Relaxed structures: Fm-3m Au(111) on Fm-3m BaF2(110)

11 cells of Au(111) on 3 of BaF2(110), with [2-31] along [1-1-2]; the film is strained by +3.2% and −3.2% in the plane and +0.1% along its normal. The learned potential PET-MAD placed the film on the substrate, for up to three pairs of terminations. DFT then relaxed up to 6 Å on each side of the interface, with the rest of the substrate held and the rest of the film rigid, and the same atoms of each slab alone.

The interface (Au55Ba27F54), relaxed in r2SCAN+rVV10:
136
Lattice="4.3524 6.1552 0 -8.7048 6.1552 0 0 0 43.2" pbc="T T F"
F -6.527 4.73 6.596
F -2.175 4.73 6.596
F 2.177 4.73 6.596
F -6.528 7.579 6.606
F -2.176 7.579 6.606
F 2.176 7.579 6.606
Ba -0.001 0 6.684
Ba -4.354 6.155 6.684
Ba -0.001 6.155 6.684
F 0 1.529 8.741
Ba -2.179 3.079 8.661
Ba 2.174 3.079 8.661
F -4.354 4.629 8.74
F -0.001 4.629 8.74
F -4.352 7.684 8.741
F 0 7.684 8.741
Ba -2.179 9.234 8.661
F -4.354 10.784 8.74
Ba -0.002 0 10.935
F -2.177 1.545 10.903
F -2.175 4.61 10.903
F 2.177 4.61 10.903
Ba -4.354 6.156 10.935
Ba -0.002 6.156 10.935
F -6.53 7.7 10.903
F -2.177 7.7 10.903
F -2.176 10.765 10.903
F 0 1.539 13.101
Ba -2.176 3.078 13.101
Ba 2.176 3.078 13.101
F -4.352 4.616 13.101
F 0 4.616 13.101
F -4.352 7.694 13.101
F 0 7.694 13.101
Ba -2.176 9.233 13.101
F -4.352 10.772 13.101
Ba 0 0 15.277
F -2.176 1.539 15.277
F -6.529 4.616 15.277
F -2.176 4.616 15.277
F 2.176 4.616 15.277
Ba -4.352 6.155 15.277
Ba 0 6.155 15.277
F -6.529 7.694 15.277
F -2.176 7.694 15.277
F 0 1.539 17.453
Ba -2.176 3.078 17.453
Ba 2.176 3.078 17.453
F -4.352 4.616 17.453
F 0 4.616 17.453
F -4.352 7.694 17.453
F 0 7.694 17.453
Ba -2.176 9.233 17.453
F -4.352 10.772 17.453
Ba 0 0.002 19.614
Ba -4.352 6.157 19.61
Ba 0.001 6.152 19.612
F -2.175 7.697 19.645
F -2.179 10.771 19.643
F -2.173 1.542 19.651
F -2.173 4.607 19.654
F 2.178 4.607 19.659
F -6.531 7.706 19.661
F 0.008 1.539 21.812
F -4.346 4.614 21.785
F 0.006 4.611 21.805
F -4.363 7.699 21.791
F 0.007 7.689 21.793
F -4.365 10.778 21.806
Ba -2.178 3.071 21.888
Ba 2.179 3.081 21.903
Ba -2.175 9.236 21.87
Ba -4.345 6.155 23.841
F -6.523 4.719 23.929
Ba -8.696 6.159 23.863
Ba -0.015 6.152 23.853
F -2.171 7.608 23.924
F -2.193 4.676 23.975
F 2.181 4.687 24.048
F -6.513 7.646 24.039
F 2.163 7.604 24.001
Au -2.978 4.101 26.934
Au 2.171 4.637 26.91
Au 1.787 7.458 26.947
Au -6.134 7.989 26.909
Au -0.195 2.971 26.98
Au -5.748 5.181 27.002
Au -0.973 8.555 26.958
Au -3.777 9.688 26.973
Au -0.603 5.756 27.103
Au -8.514 6.33 27.129
Au -3.359 6.906 27.057
Au 0.943 1.77 29.403
Au -1.836 2.89 29.382
Au -4.597 4.007 29.382
Au 0.554 4.549 29.402
Au -2.249 5.676 29.435
Au 2.875 6.245 29.413
Au -5.026 6.816 29.392
Au 0.147 7.374 29.395
Au -2.622 8.483 29.402
Au -5.405 9.606 29.365
Au -3.02 11.259 29.43
Au -0.707 1.686 31.756
Au -3.477 2.805 31.756
Au 1.667 3.365 31.756
Au -1.103 4.484 31.756
Au -3.873 5.603 31.756
Au 1.271 6.163 31.756
Au -6.643 6.722 31.756
Au -1.499 7.282 31.756
Au -4.269 8.401 31.756
Au -1.895 10.08 31.756
Au -4.664 11.199 31.756
Au -0.036 3.183 34.127
Au -2.805 4.303 34.127
Au 2.339 4.862 34.127
Au -5.575 5.422 34.127
Au -0.431 5.981 34.127
Au -8.345 6.541 34.127
Au -3.201 7.1 34.127
Au 1.943 7.66 34.127
Au -5.971 8.219 34.127
Au -0.827 8.779 34.127
Au -3.597 9.898 34.127
Au 1.034 1.891 36.557
Au -1.735 3.01 36.557
Au -4.505 4.129 36.557
Au 0.639 4.689 36.557
Au -7.275 5.249 36.557
Au -2.131 5.808 36.557
Au 3.013 6.368 36.557
Au -4.901 6.927 36.557
Au 0.243 7.487 36.557
Au -2.527 8.606 36.557
Au -5.296 9.725 36.557

The strained slab of Fm-3m Au(111) alone (Au55), relaxed in r2SCAN+rVV10:
55
Lattice="4.3524 6.1552 0 -8.7048 6.1552 0 0 0 23.04" pbc="T T F"
Au -0.236 2.942 6.763
Au -3.004 4.061 6.765
Au 2.139 4.622 6.761
Au -5.774 5.181 6.764
Au -0.631 5.74 6.763
Au -8.547 6.299 6.763
Au -3.401 6.859 6.755
Au 1.743 7.419 6.755
Au -6.171 7.978 6.763
Au -1.027 8.537 6.764
Au -3.797 9.655 6.763
Au 0.879 1.702 9.173
Au -1.89 2.822 9.173
Au -4.659 3.941 9.174
Au 0.485 4.501 9.173
Au -2.285 5.621 9.173
Au 2.856 6.181 9.173
Au -5.053 6.74 9.172
Au 0.09 7.299 9.172
Au -2.681 8.416 9.173
Au -5.452 9.538 9.174
Au -3.076 11.214 9.173
Au -0.78 1.582 11.529
Au -3.55 2.701 11.529
Au 1.594 3.26 11.529
Au -1.176 4.38 11.529
Au -3.946 5.499 11.529
Au 1.198 6.058 11.529
Au -6.715 6.618 11.529
Au -1.572 7.177 11.529
Au -4.341 8.297 11.529
Au -1.967 9.975 11.529
Au -4.737 11.094 11.529
Au -0.108 3.079 13.9
Au -2.878 4.198 13.9
Au 2.266 4.758 13.9
Au -5.648 5.317 13.9
Au -0.504 5.877 13.9
Au -8.418 6.436 13.9
Au -3.274 6.996 13.9
Au 1.87 7.555 13.9
Au -6.044 8.115 13.9
Au -0.9 8.675 13.9
Au -3.669 9.794 13.9
Au 0.962 1.787 16.329
Au -1.808 2.906 16.329
Au -4.578 4.025 16.329
Au 0.566 4.585 16.329
Au -2.204 5.704 16.329
Au 2.94 6.263 16.329
Au -4.973 6.823 16.329
Au 0.17 7.382 16.329
Au -2.6 8.502 16.329
Au -5.369 9.621 16.329
Au -2.995 11.299 16.329
